Relaxed structures from a DFT study of the etch step (*Ge)(*GeH)(*Si)Si(OH) + HBr(g) → (*Ge)(*GeH)SiBr(OH) + *SiH (HBr breaking the Si-Si back bond) on Si0.5Ge0.5(100), with OH on each dimer's Si and H on its Ge, on alternate sides of the row

They can include metastable forms, forms that only their symmetry keeps from distorting, and reference structures, such as a clean host or a free molecule. Many lattices were held, and may come from another functional. Learned potentials proposed many of the starting structures, and made any amorphous part.

A slab (1 Br, 28 Ge, 25 H, 4 O and 28 Si atoms), relaxed in r2SCAN+rVV10 with the first 32 atoms held:
86
Lattice="11.0667 0 0 0 11.0667 0 0 0 27.5" pbc="T T F"
H 3.598 0.842 6.015
H 9.121 0.841 6.005
H 4.704 1.916 6.021
H 10.257 1.954 6.036
H 0.807 3.582 6.037
H 6.372 3.599 6.017
H 1.93 4.685 6.029
H 7.483 4.721 6.046
H 9.133 6.326 6.044
H 3.584 6.371 6
H 4.724 7.489 6.036
H 10.237 7.505 6.044
H 0.831 9.102 6.049
H 6.342 9.119 6.042
H 1.928 10.234 6.017
H 7.467 10.225 6.018
Ge 2.767 0 6.959
Ge 8.3 0 6.959
Si 0 2.767 6.959
Ge 5.533 2.767 6.959
Ge 2.767 5.533 6.959
Si 8.3 5.533 6.959
Si 0 8.3 6.959
Si 5.533 8.3 6.959
Si 1.383 1.383 8.343
Ge 6.917 1.383 8.343
Si 4.15 4.15 8.343
Ge 9.683 4.15 8.343
Si 1.383 6.917 8.343
Si 6.917 6.917 8.343
Ge 4.15 9.683 8.343
Ge 9.683 9.683 8.343
Si 2.721 2.809 9.674
Si 0.046 5.518 9.706
Ge 5.537 5.532 9.727
Ge 2.757 8.279 9.743
Si 8.252 8.305 9.691
Si 5.545 11.048 9.718
Ge -0.001 0.044 9.764
Ge 8.332 2.744 9.79
Ge 4.114 1.386 10.993
Ge 9.652 6.901 11.001
Si 1.361 4.13 11.128
Si 6.933 4.159 11.077
Si 1.404 9.703 11.063
Si 9.713 1.399 11.229
Ge 4.167 6.922 11.224
Ge 6.903 9.671 11.177
Ge 5.541 2.76 12.386
Si 8.268 5.541 12.388
Ge 11.057 8.325 12.372
Si 2.77 11.053 12.374
Ge 8.325 0.011 12.643
Si 0.032 2.764 12.57
Ge 2.733 5.49 12.602
Si 5.534 8.312 12.655
Si 1.445 1.297 13.815
Ge 4.22 4.086 13.941
Ge 9.624 4.211 13.869
Si 6.957 6.836 13.877
Ge 1.31 6.981 13.929
Si 9.784 9.642 13.905
Si 4.09 9.778 13.86
Ge 6.822 1.426 13.986
Ge 3.235 2.203 15.138
Si 10.569 6.001 15.135
Ge 8.85 7.761 15.052
Ge 2.259 8.889 15.13
Si 0.493 10.615 15.09
Si 4.958 0.471 15.168
Ge 7.767 3.326 15.202
Si 6.026 5.074 15.166
H 2.794 2.54 16.582
H 8.192 2.984 16.645
H 8.503 8.146 16.551
H 2.65 8.538 16.588
O 11.064 11.037 16.615
O 5.504 5.434 16.685
O 10.885 5.49 16.677
O 5.198 0.151 16.765
H 5.566 10.367 17.042
H 0.578 0.551 17.117
H 5.802 6.241 17.127
H 0.381 6.049 17.221
H 7.466 8.268 17.323
Br 6.272 8.36 18.218

A slab (1 Br, 28 Ge, 25 H, 4 O and 28 Si atoms), relaxed in r2SCAN+rVV10 with the first 32 atoms held:
86
Lattice="11.0667 0 0 0 11.0667 0 0 0 27.5" pbc="T T F"
H 3.598 0.842 6.015
H 9.121 0.841 6.005
H 4.704 1.916 6.021
H 10.257 1.954 6.036
H 0.807 3.582 6.037
H 6.372 3.599 6.017
H 1.93 4.685 6.029
H 7.483 4.721 6.046
H 9.133 6.326 6.044
H 3.584 6.371 6
H 4.724 7.489 6.036
H 10.237 7.505 6.044
H 0.831 9.102 6.049
H 6.342 9.119 6.042
H 1.928 10.234 6.017
H 7.467 10.225 6.018
Ge 2.767 0 6.959
Ge 8.3 0 6.959
Si 0 2.767 6.959
Ge 5.533 2.767 6.959
Ge 2.767 5.533 6.959
Si 8.3 5.533 6.959
Si 0 8.3 6.959
Si 5.533 8.3 6.959
Si 1.383 1.383 8.343
Ge 6.917 1.383 8.343
Si 4.15 4.15 8.343
Ge 9.683 4.15 8.343
Si 1.383 6.917 8.343
Si 6.917 6.917 8.343
Ge 4.15 9.683 8.343
Ge 9.683 9.683 8.343
Si 2.725 2.806 9.674
Si 0.048 5.517 9.705
Ge 5.543 5.53 9.723
Ge 2.75 8.285 9.738
Si 8.249 8.304 9.688
Si 5.544 11.047 9.721
Ge 0.002 0.04 9.77
Ge 8.333 2.74 9.796
Ge 4.11 1.38 10.998
Ge 9.656 6.909 10.994
Si 1.365 4.131 11.123
Si 6.933 4.161 11.084
Si 1.413 9.707 11.075
Si 9.705 1.383 11.238
Ge 4.163 6.924 11.203
Ge 6.889 9.648 11.178
Ge 5.54 2.757 12.387
Si 8.275 5.56 12.389
Ge 0.001 8.313 12.372
Si 2.789 11.041 12.397
Si 0.029 2.768 12.556
Ge 2.753 5.491 12.589
Ge 8.299 11.05 12.649
Si 5.481 8.332 12.667
Si 1.45 1.315 13.793
Si 6.774 6.704 13.823
Ge 4.215 4.079 13.947
Ge 9.622 4.217 13.851
Ge 1.359 6.996 13.917
Si 9.823 9.657 13.899
Si 4.095 9.792 13.945
Ge 6.805 1.403 13.976
H 7.711 7.575 14.778
Ge 3.204 2.223 15.139
Si 10.693 5.921 15.141
Si 0.508 10.652 15.075
Si 4.943 0.521 15.217
Ge 7.81 3.255 15.184
Si 6.047 4.942 15.234
Ge 2.244 8.911 15.163
Ge 9.243 7.88 15.387
Br 5.657 8.315 16.509
O 11.031 0.011 16.581
H 2.741 2.593 16.565
H 8.255 2.919 16.619
O 0.019 5.286 16.613
H 2.541 8.55 16.631
O 5.21 0.307 16.816
O 5.731 5.242 16.804
H 8.76 8.217 16.808
H 5.591 6.195 17.009
H 5.468 10.456 17.05
H 0.553 0.528 17.139
H 0.656 5.755 17.162

A slab (1 Br, 28 Ge, 25 H, 4 O and 28 Si atoms), relaxed in r2SCAN+rVV10 with the first 32 atoms held:
86
Lattice="11.0667 0 0 0 11.0667 0 0 0 27.5" pbc="T T F"
H 3.598 0.842 6.015
H 9.121 0.841 6.005
H 4.704 1.916 6.021
H 10.257 1.954 6.036
H 0.807 3.582 6.037
H 6.372 3.599 6.017
H 1.93 4.685 6.029
H 7.483 4.721 6.046
H 9.133 6.326 6.044
H 3.584 6.371 6
H 4.724 7.489 6.036
H 10.237 7.505 6.044
H 0.831 9.102 6.049
H 6.342 9.119 6.042
H 1.928 10.234 6.017
H 7.467 10.225 6.018
Ge 2.767 0 6.959
Ge 8.3 0 6.959
Si 0 2.767 6.959
Ge 5.533 2.767 6.959
Ge 2.767 5.533 6.959
Si 8.3 5.533 6.959
Si 0 8.3 6.959
Si 5.533 8.3 6.959
Si 1.383 1.383 8.343
Ge 6.917 1.383 8.343
Si 4.15 4.15 8.343
Ge 9.683 4.15 8.343
Si 1.383 6.917 8.343
Si 6.917 6.917 8.343
Ge 4.15 9.683 8.343
Ge 9.683 9.683 8.343
Si 2.73 2.806 9.676
Si 0.058 5.511 9.704
Ge 5.542 5.524 9.725
Ge 2.75 8.277 9.736
Si 8.253 8.309 9.685
Si 5.544 11.056 9.721
Ge 11.062 0.043 9.768
Ge 8.324 2.743 9.799
Ge 4.128 1.399 11.008
Ge 9.672 6.916 10.979
Si 1.372 4.123 11.131
Si 6.925 4.162 11.101
Si 1.408 9.702 11.06
Si 9.703 1.392 11.238
Ge 4.142 6.893 11.205
Ge 6.905 9.672 11.171
Ge 5.532 2.777 12.441
Si 8.315 5.552 12.367
Ge 0.005 8.315 12.374
Si 2.775 11.052 12.362
Si 0.033 2.764 12.556
Ge 2.75 5.457 12.636
Si 5.486 8.323 12.605
Ge 8.297 0.018 12.669
Si 6.772 6.679 13.732
Si 1.449 1.294 13.786
Ge 9.616 4.2 13.855
Ge 1.337 6.987 13.934
Si 9.81 9.653 13.893
Si 4.088 9.783 13.856
Ge 6.813 1.437 14.033
Ge 4.188 4.042 14.049
H 7.548 7.581 14.817
Si 10.638 5.932 15.142
Ge 2.275 8.897 15.139
Si 0.517 10.627 15.072
Si 4.97 0.424 15.209
Ge 3.202 2.132 15.201
Ge 7.798 3.309 15.257
Si 6.03 5.012 15.263
Ge 9.146 7.877 15.339
H 2.597 2.458 16.578
H 8.403 2.98 16.626
O 10.99 5.33 16.637
O 5.8 5.889 16.631
H 2.664 8.542 16.59
O 11.06 11.051 16.584
O 5.307 10.866 16.687
H 8.647 8.226 16.758
H 0.558 0.56 17.109
H 0.499 5.835 17.22
H 5.491 0.51 17.333
H 5.612 5.295 17.383
Br 5.467 2.897 17.598

A slab (1 Br, 28 Ge, 25 H, 4 O and 28 Si atoms), relaxed in r2SCAN+rVV10 with the first 32 atoms held:
86
Lattice="11.0667 0 0 0 11.0667 0 0 0 27.5" pbc="T T F"
H 3.598 0.842 6.015
H 9.121 0.841 6.005
H 4.704 1.916 6.021
H 10.257 1.954 6.036
H 0.807 3.582 6.037
H 6.372 3.599 6.017
H 1.93 4.685 6.029
H 7.483 4.721 6.046
H 9.133 6.326 6.044
H 3.584 6.371 6
H 4.724 7.489 6.036
H 10.237 7.505 6.044
H 0.831 9.102 6.049
H 6.342 9.119 6.042
H 1.928 10.234 6.017
H 7.467 10.225 6.018
Ge 2.767 0 6.959
Ge 8.3 0 6.959
Si 0 2.767 6.959
Ge 5.533 2.767 6.959
Ge 2.767 5.533 6.959
Si 8.3 5.533 6.959
Si 0 8.3 6.959
Si 5.533 8.3 6.959
Si 1.383 1.383 8.343
Ge 6.917 1.383 8.343
Si 4.15 4.15 8.343
Ge 9.683 4.15 8.343
Si 1.383 6.917 8.343
Si 6.917 6.917 8.343
Ge 4.15 9.683 8.343
Ge 9.683 9.683 8.343
Si 5.538 0.008 9.715
Si 2.731 2.807 9.686
Si 0.076 5.507 9.706
Ge 5.532 5.528 9.725
Ge 2.752 8.266 9.744
Si 8.259 8.302 9.681
Ge 11.062 0.045 9.765
Ge 8.315 2.742 9.794
Ge 4.127 1.413 11.033
Ge 9.688 6.904 10.968
Si 6.914 4.157 11.087
Si 1.397 9.691 11.054
Ge 6.909 9.696 11.132
Si 9.701 1.399 11.228
Si 1.394 4.128 11.162
Ge 4.162 6.903 11.232
Si 8.296 5.545 12.32
Ge 11.055 8.32 12.379
Si 2.763 11.04 12.351
Ge 5.533 2.804 12.478
Si 0.018 2.768 12.561
Si 5.527 8.356 12.577
Ge 8.327 11.054 12.639
Ge 2.764 5.481 12.696
Si 7.033 6.939 13.7
Si 1.386 1.239 13.764
Ge 9.614 4.242 13.846
Si 4.066 9.748 13.834
Si 9.74 9.583 13.921
Ge 6.817 1.384 13.99
Ge 1.276 6.974 13.959
Ge 4.184 4.017 14.143
H 6.146 5.911 14.348
Ge 8.759 7.765 15.139
Ge 2.239 8.883 15.133
Si 0.45 10.586 15.069
Si 4.95 0.391 15.155
Ge 3.139 2.057 15.151
Ge 7.898 3.185 15.242
Si 10.502 6.03 15.159
Si 5.909 4.475 15.846
O 11.054 0.001 16.588
H 2.611 2.33 16.579
H 8.515 2.703 16.574
O 6.013 5.933 16.618
H 8.286 8.157 16.551
H 2.648 8.554 16.588
O 10.838 5.46 16.68
O 5.303 10.895 16.669
H 0.561 0.638 17.027
H 5.568 0.516 17.294
H 0.171 6.078 17.3
H 5.917 5.875 17.575
Br 5.347 3.174 17.698

A slab (1 Br, 28 Ge, 25 H, 4 O and 28 Si atoms), relaxed in r2SCAN+rVV10 with the first 32 atoms held:
86
Lattice="11.0667 0 0 0 11.0667 0 0 0 27.5" pbc="T T F"
H 3.598 0.842 6.015
H 9.121 0.841 6.005
H 4.704 1.916 6.021
H 10.257 1.954 6.036
H 0.807 3.582 6.037
H 6.372 3.599 6.017
H 1.93 4.685 6.029
H 7.483 4.721 6.046
H 9.133 6.326 6.044
H 3.584 6.371 6
H 4.724 7.489 6.036
H 10.237 7.505 6.044
H 0.831 9.102 6.049
H 6.342 9.119 6.042
H 1.928 10.234 6.017
H 7.467 10.225 6.018
Ge 2.767 0 6.959
Ge 8.3 0 6.959
Si 0 2.767 6.959
Ge 5.533 2.767 6.959
Ge 2.767 5.533 6.959
Si 8.3 5.533 6.959
Si 0 8.3 6.959
Si 5.533 8.3 6.959
Si 1.383 1.383 8.343
Ge 6.917 1.383 8.343
Si 4.15 4.15 8.343
Ge 9.683 4.15 8.343
Si 1.383 6.917 8.343
Si 6.917 6.917 8.343
Ge 4.15 9.683 8.343
Ge 9.683 9.683 8.343
Si 2.721 2.809 9.672
Si 0.049 5.517 9.704
Ge 5.537 5.531 9.726
Ge 2.756 8.278 9.746
Si 8.253 8.303 9.689
Si 5.547 11.048 9.718
Ge 0.003 0.042 9.765
Ge 8.335 2.739 9.791
Ge 4.11 1.384 10.991
Ge 9.661 6.904 10.996
Si 1.364 4.129 11.127
Si 6.936 4.159 11.073
Si 1.4 9.698 11.07
Si 9.718 1.395 11.231
Ge 4.165 6.917 11.226
Ge 6.904 9.668 11.173
Ge 5.538 2.764 12.381
Si 8.279 5.54 12.374
Ge 11.051 8.326 12.384
Si 2.772 11.048 12.375
Si 0.04 2.762 12.569
Ge 2.723 5.493 12.611
Si 5.535 8.307 12.649
Ge 8.339 11.06 12.64
Si 1.446 1.288 13.817
Ge 9.645 4.226 13.859
Si 6.992 6.855 13.857
Ge 1.291 6.976 13.944
Si 9.769 9.615 13.929
Si 4.087 9.764 13.859
Ge 6.823 1.411 13.956
Ge 4.211 4.081 13.95
Ge 3.252 2.171 15.14
Si 6.08 5.067 15.09
Ge 8.808 7.783 15.142
Ge 2.253 8.883 15.134
Si 0.485 10.609 15.091
Si 4.987 0.441 15.159
Ge 7.788 3.302 15.159
Si 10.53 6.028 15.157
H 2.814 2.515 16.588
H 8.169 2.997 16.626
H 8.381 8.147 16.581
H 2.649 8.541 16.591
O 0 11.048 16.615
O 5.316 0.099 16.734
O 10.864 5.478 16.685
O 5.723 5.585 16.663
H 5.443 10.242 17.003
H 0.593 0.552 17.113
H 5.464 4.9 17.289
H 0.037 6.136 17.345
H 5.66 7.023 17.419
Br 5.565 8.215 18.289

A slab (1 Br, 28 Ge, 25 H, 4 O and 28 Si atoms), relaxed in r2SCAN+rVV10 with the first 32 atoms held:
86
Lattice="11.0667 0 0 0 11.0667 0 0 0 27.5" pbc="T T F"
H 3.598 0.842 6.015
H 9.121 0.841 6.005
H 4.704 1.916 6.021
H 10.257 1.954 6.036
H 0.807 3.582 6.037
H 6.372 3.599 6.017
H 1.93 4.685 6.029
H 7.483 4.721 6.046
H 9.133 6.326 6.044
H 3.584 6.371 6
H 4.724 7.489 6.036
H 10.237 7.505 6.044
H 0.831 9.102 6.049
H 6.342 9.119 6.042
H 1.928 10.234 6.017
H 7.467 10.225 6.018
Ge 2.767 0 6.959
Ge 8.3 0 6.959
Si 0 2.767 6.959
Ge 5.533 2.767 6.959
Ge 2.767 5.533 6.959
Si 8.3 5.533 6.959
Si 0 8.3 6.959
Si 5.533 8.3 6.959
Si 1.383 1.383 8.343
Ge 6.917 1.383 8.343
Si 4.15 4.15 8.343
Ge 9.683 4.15 8.343
Si 1.383 6.917 8.343
Si 6.917 6.917 8.343
Ge 4.15 9.683 8.343
Ge 9.683 9.683 8.343
Si 2.719 2.81 9.674
Si 0.051 5.516 9.704
Ge 5.536 5.531 9.725
Ge 2.755 8.276 9.747
Si 8.253 8.303 9.689
Si 5.546 11.05 9.718
Ge 0.004 0.042 9.765
Ge 8.335 2.737 9.792
Ge 4.11 1.387 10.993
Ge 9.663 6.903 10.992
Si 1.362 4.128 11.132
Si 6.939 4.163 11.07
Si 1.398 9.696 11.07
Si 9.723 1.396 11.233
Ge 4.162 6.911 11.228
Ge 6.902 9.668 11.171
Ge 5.528 2.783 12.38
Si 8.286 5.538 12.37
Ge 11.048 8.323 12.385
Si 2.769 11.049 12.373
Si 0.04 2.763 12.581
Ge 2.72 5.486 12.619
Si 5.54 8.298 12.643
Ge 8.347 11.056 12.634
Si 1.445 1.28 13.827
Si 6.992 6.842 13.843
Si 4.079 9.747 13.845
Ge 6.843 1.436 13.929
Ge 9.639 4.226 13.871
Ge 1.285 6.973 13.946
Si 9.763 9.607 13.934
Ge 4.212 4.084 13.972
Si 5.016 0.426 15.091
Ge 3.262 2.152 15.148
Si 6.049 5.112 15.133
Ge 8.788 7.779 15.147
Ge 2.253 8.875 15.139
Si 0.481 10.598 15.094
Ge 7.762 3.331 15.173
Si 10.523 6.032 15.167
H 2.842 2.476 16.607
H 8.167 2.963 16.622
O 5.717 5.736 16.626
H 8.347 8.149 16.579
H 2.658 8.53 16.591
O 5.442 10.953 16.625
O 11.057 11.036 16.618
O 10.873 5.475 16.688
H 6.158 0.362 17.062
H 0.602 0.502 17.136
H 5.136 5.259 17.226
H 0.07 6.127 17.344
H 5.06 9.579 17.736
Br 4.892 8.625 18.813

A slab (1 Br, 28 Ge, 25 H, 4 O and 28 Si atoms), relaxed in r2SCAN+rVV10 with the first 32 atoms held:
86
Lattice="11.0667 0 0 0 11.0667 0 0 0 27.5" pbc="T T F"
H 3.598 0.842 6.015
H 9.121 0.841 6.005
H 4.704 1.916 6.021
H 10.257 1.954 6.036
H 0.807 3.582 6.037
H 6.372 3.599 6.017
H 1.93 4.685 6.029
H 7.483 4.721 6.046
H 9.133 6.326 6.044
H 3.584 6.371 6
H 4.724 7.489 6.036
H 10.237 7.505 6.044
H 0.831 9.102 6.049
H 6.342 9.119 6.042
H 1.928 10.234 6.017
H 7.467 10.225 6.018
Ge 2.767 0 6.959
Ge 8.3 0 6.959
Si 0 2.767 6.959
Ge 5.533 2.767 6.959
Ge 2.767 5.533 6.959
Si 8.3 5.533 6.959
Si 0 8.3 6.959
Si 5.533 8.3 6.959
Si 1.383 1.383 8.343
Ge 6.917 1.383 8.343
Si 4.15 4.15 8.343
Ge 9.683 4.15 8.343
Si 1.383 6.917 8.343
Si 6.917 6.917 8.343
Ge 4.15 9.683 8.343
Ge 9.683 9.683 8.343
Si 2.719 2.81 9.673
Si 0.049 5.517 9.705
Ge 5.536 5.532 9.725
Ge 2.756 8.277 9.747
Si 8.254 8.302 9.689
Si 5.546 11.049 9.718
Ge 0.004 0.042 9.764
Ge 8.334 2.74 9.791
Ge 4.109 1.386 10.991
Ge 9.659 6.901 10.997
Si 1.363 4.131 11.13
Si 6.937 4.165 11.071
Si 1.399 9.696 11.069
Si 9.72 1.396 11.229
Ge 4.163 6.914 11.228
Ge 6.9 9.664 11.172
Ge 5.522 2.787 12.375
Si 8.275 5.541 12.38
Ge 11.048 8.325 12.383
Si 2.769 11.049 12.374
Si 0.038 2.765 12.572
Ge 2.724 5.489 12.618
Ge 8.343 11.053 12.63
Si 5.542 8.296 12.652
Si 1.444 1.287 13.817
Ge 6.838 1.434 13.92
Ge 9.637 4.221 13.865
Si 6.985 6.84 13.869
Ge 1.285 6.975 13.943
Si 9.763 9.61 13.93
Si 4.077 9.747 13.853
Ge 4.222 4.097 13.972
Si 4.993 0.452 15.078
Ge 3.248 2.178 15.139
Ge 8.801 7.778 15.145
Ge 2.239 8.884 15.139
Si 0.474 10.614 15.088
Ge 7.77 3.314 15.166
Si 6.067 5.082 15.165
Si 10.528 6.023 15.162
H 2.833 2.477 16.602
H 8.172 2.95 16.615
H 8.375 8.151 16.582
H 2.636 8.543 16.595
O 5.406 11.005 16.639
O 11.052 11.059 16.61
O 5.731 5.432 16.736
O 10.876 5.462 16.681
H 5.629 6.359 17.005
H 0.567 0.585 17.097
H 5.953 0.543 17.154
H 0.186 6.086 17.309
H 5.375 9.575 17.398
Br 5.39 8.375 18.263

A slab (1 Br, 28 Ge, 25 H, 4 O and 28 Si atoms), relaxed in r2SCAN+rVV10 with the first 32 atoms held:
86
Lattice="11.0667 0 0 0 11.0667 0 0 0 27.5" pbc="T T F"
H 3.598 0.842 6.015
H 9.121 0.841 6.005
H 4.704 1.916 6.021
H 10.257 1.954 6.036
H 0.807 3.582 6.037
H 6.372 3.599 6.017
H 1.93 4.685 6.029
H 7.483 4.721 6.046
H 9.133 6.326 6.044
H 3.584 6.371 6
H 4.724 7.489 6.036
H 10.237 7.505 6.044
H 0.831 9.102 6.049
H 6.342 9.119 6.042
H 1.928 10.234 6.017
H 7.467 10.225 6.018
Ge 2.767 0 6.959
Ge 8.3 0 6.959
Si 0 2.767 6.959
Ge 5.533 2.767 6.959
Ge 2.767 5.533 6.959
Si 8.3 5.533 6.959
Si 0 8.3 6.959
Si 5.533 8.3 6.959
Si 1.383 1.383 8.343
Ge 6.917 1.383 8.343
Si 4.15 4.15 8.343
Ge 9.683 4.15 8.343
Si 1.383 6.917 8.343
Si 6.917 6.917 8.343
Ge 4.15 9.683 8.343
Ge 9.683 9.683 8.343
Si 5.537 0.007 9.711
Si 2.728 2.809 9.687
Si 0.072 5.509 9.713
Ge 5.532 5.528 9.725
Ge 2.754 8.265 9.743
Si 8.262 8.295 9.681
Ge 0 0.043 9.765
Ge 8.318 2.743 9.79
Ge 4.124 1.408 11.028
Ge 9.677 6.896 10.986
Si 6.918 4.158 11.081
Si 1.4 9.688 11.056
Ge 6.909 9.693 11.121
Si 9.705 1.402 11.221
Si 1.394 4.132 11.168
Ge 4.165 6.907 11.233
Si 8.272 5.545 12.347
Ge 11.062 8.311 12.381
Si 2.761 11.042 12.358
Ge 5.543 2.794 12.455
Si 0.011 2.775 12.566
Si 5.531 8.363 12.574
Ge 8.338 11.042 12.615
Ge 2.77 5.487 12.7
Si 7.012 6.95 13.728
Si 1.376 1.243 13.769
Si 4.068 9.746 13.837
Ge 9.607 4.247 13.864
Si 9.753 9.592 13.911
Ge 6.829 1.365 13.955
Ge 1.277 6.969 13.973
Ge 4.21 4.016 14.115
H 6.123 6.016 14.475
Si 4.96 0.399 15.135
Ge 3.152 2.059 15.116
Ge 8.759 7.795 15.13
Ge 2.241 8.883 15.136
Si 0.455 10.587 15.07
Si 10.487 6.046 15.172
Ge 7.935 3.123 15.252
Si 5.853 4.173 15.942
H 8.301 8.195 16.547
H 2.683 2.345 16.573
H 8.559 2.589 16.562
H 2.647 8.565 16.594
O 11.058 11.06 16.592
O 10.807 5.493 16.702
O 5.329 10.986 16.673
H 0.563 0.632 17.031
O 5.446 2.96 17.023
H 5.655 0.651 17.213
Br 5.763 6.011 17.245
H 11.011 6.154 17.37
H 4.722 3.167 17.624

A slab (1 Br, 28 Ge, 25 H, 4 O and 28 Si atoms), relaxed in r2SCAN+rVV10 with the first 32 atoms held:
86
Lattice="11.0667 0 0 0 11.0667 0 0 0 27.5" pbc="T T F"
H 3.598 0.842 6.015
H 9.121 0.841 6.005
H 4.704 1.916 6.021
H 10.257 1.954 6.036
H 0.807 3.582 6.037
H 6.372 3.599 6.017
H 1.93 4.685 6.029
H 7.483 4.721 6.046
H 9.133 6.326 6.044
H 3.584 6.371 6
H 4.724 7.489 6.036
H 10.237 7.505 6.044
H 0.831 9.102 6.049
H 6.342 9.119 6.042
H 1.928 10.234 6.017
H 7.467 10.225 6.018
Ge 2.767 0 6.959
Ge 8.3 0 6.959
Si 0 2.767 6.959
Ge 5.533 2.767 6.959
Ge 2.767 5.533 6.959
Si 8.3 5.533 6.959
Si 0 8.3 6.959
Si 5.533 8.3 6.959
Si 1.383 1.383 8.343
Ge 6.917 1.383 8.343
Si 4.15 4.15 8.343
Ge 9.683 4.15 8.343
Si 1.383 6.917 8.343
Si 6.917 6.917 8.343
Ge 4.15 9.683 8.343
Ge 9.683 9.683 8.343
Si 5.536 0.009 9.71
Si 2.727 2.81 9.687
Si 0.073 5.509 9.714
Ge 5.532 5.528 9.723
Ge 2.757 8.261 9.743
Si 8.264 8.294 9.681
Ge 0 0.042 9.764
Ge 8.317 2.743 9.79
Ge 4.126 1.412 11.028
Ge 9.679 6.894 10.989
Si 6.917 4.16 11.08
Si 1.4 9.684 11.053
Ge 6.908 9.693 11.115
Si 9.705 1.402 11.219
Si 1.397 4.135 11.172
Ge 4.165 6.902 11.235
Si 8.271 5.544 12.348
Si 2.759 11.042 12.349
Ge 11.064 8.311 12.385
Ge 5.535 2.808 12.457
Si 0.008 2.776 12.563
Si 5.536 8.36 12.568
Ge 8.341 11.036 12.61
Ge 2.778 5.482 12.714
Si 7.006 6.944 13.729
Si 1.375 1.243 13.756
Si 4.066 9.739 13.825
Ge 6.843 1.38 13.936
Ge 9.6 4.241 13.865
Si 9.751 9.588 13.915
Ge 1.275 6.963 13.977
Ge 4.224 4.022 14.145
H 6.108 6.016 14.465
Si 4.961 0.425 15.078
Ge 3.135 2.067 15.114
Ge 8.756 7.788 15.131
Ge 2.233 8.889 15.13
Si 0.449 10.598 15.066
Si 10.484 6.037 15.176
Ge 7.926 3.126 15.267
Si 5.837 4.127 16.021
H 8.577 2.544 16.544
H 8.303 8.194 16.547
O 0.003 0.009 16.59
H 2.676 2.302 16.574
H 2.655 8.589 16.593
O 5.472 0.143 16.65
O 10.802 5.465 16.697
H 0.506 0.734 16.977
H 5.573 2.104 17.099
O 5.344 3.046 17.158
Br 5.825 6.01 17.239
H 4.889 10.688 17.214
H 0.001 6.1 17.368

A slab (1 Br, 28 Ge, 25 H, 4 O and 28 Si atoms), relaxed in r2SCAN+rVV10 with the first 32 atoms held:
86
Lattice="11.0667 0 0 0 11.0667 0 0 0 27.5" pbc="T T F"
H 3.598 0.842 6.015
H 9.121 0.841 6.005
H 4.704 1.916 6.021
H 10.257 1.954 6.036
H 0.807 3.582 6.037
H 6.372 3.599 6.017
H 1.93 4.685 6.029
H 7.483 4.721 6.046
H 9.133 6.326 6.044
H 3.584 6.371 6
H 4.724 7.489 6.036
H 10.237 7.505 6.044
H 0.831 9.102 6.049
H 6.342 9.119 6.042
H 1.928 10.234 6.017
H 7.467 10.225 6.018
Ge 2.767 0 6.959
Ge 8.3 0 6.959
Si 0 2.767 6.959
Ge 5.533 2.767 6.959
Ge 2.767 5.533 6.959
Si 8.3 5.533 6.959
Si 0 8.3 6.959
Si 5.533 8.3 6.959
Si 1.383 1.383 8.343
Ge 6.917 1.383 8.343
Si 4.15 4.15 8.343
Ge 9.683 4.15 8.343
Si 1.383 6.917 8.343
Si 6.917 6.917 8.343
Ge 4.15 9.683 8.343
Ge 9.683 9.683 8.343
Si 5.537 0.009 9.71
Si 2.729 2.811 9.685
Si 0.071 5.51 9.713
Ge 5.534 5.525 9.725
Ge 2.756 8.261 9.743
Si 8.263 8.296 9.681
Ge 11.063 0.043 9.764
Ge 8.317 2.744 9.793
Ge 4.125 1.41 11.025
Ge 9.676 6.895 10.988
Si 1.397 9.685 11.049
Si 6.914 4.154 11.09
Ge 6.913 9.698 11.117
Si 9.705 1.405 11.224
Si 1.397 4.134 11.167
Ge 4.168 6.903 11.233
Si 2.754 11.045 12.341
Si 8.271 5.545 12.351
Ge 11.062 8.313 12.381
Ge 5.536 2.789 12.468
Si 0.017 2.775 12.563
Si 5.536 8.365 12.563
Ge 8.336 11.046 12.622
Ge 2.773 5.484 12.705
Si 7.012 6.957 13.729
Si 1.388 1.247 13.761
Si 4.073 9.759 13.807
Ge 9.619 4.251 13.86
Si 9.757 9.595 13.912
Ge 6.834 1.372 13.974
Ge 1.28 6.97 13.973
Ge 4.193 4.002 14.131
H 6.108 6.038 14.474
Si 4.964 0.396 15.137
Ge 3.146 2.043 15.15
Ge 8.763 7.799 15.131
Ge 2.248 8.896 15.114
Si 0.459 10.599 15.061
Ge 7.931 3.152 15.245
Si 10.493 6.048 15.174
Si 5.844 4.187 15.937
H 8.312 8.206 16.547
O 0.013 0.006 16.588
H 2.632 2.312 16.584
H 8.541 2.614 16.564
H 2.671 8.591 16.577
O 10.813 5.478 16.696
O 5.413 10.99 16.666
O 5.278 2.994 16.939
H 0.555 0.69 16.995
H 5.02 10.172 16.987
Br 5.909 6.011 17.268
H 0.069 6.109 17.346
H 5.883 2.567 17.555
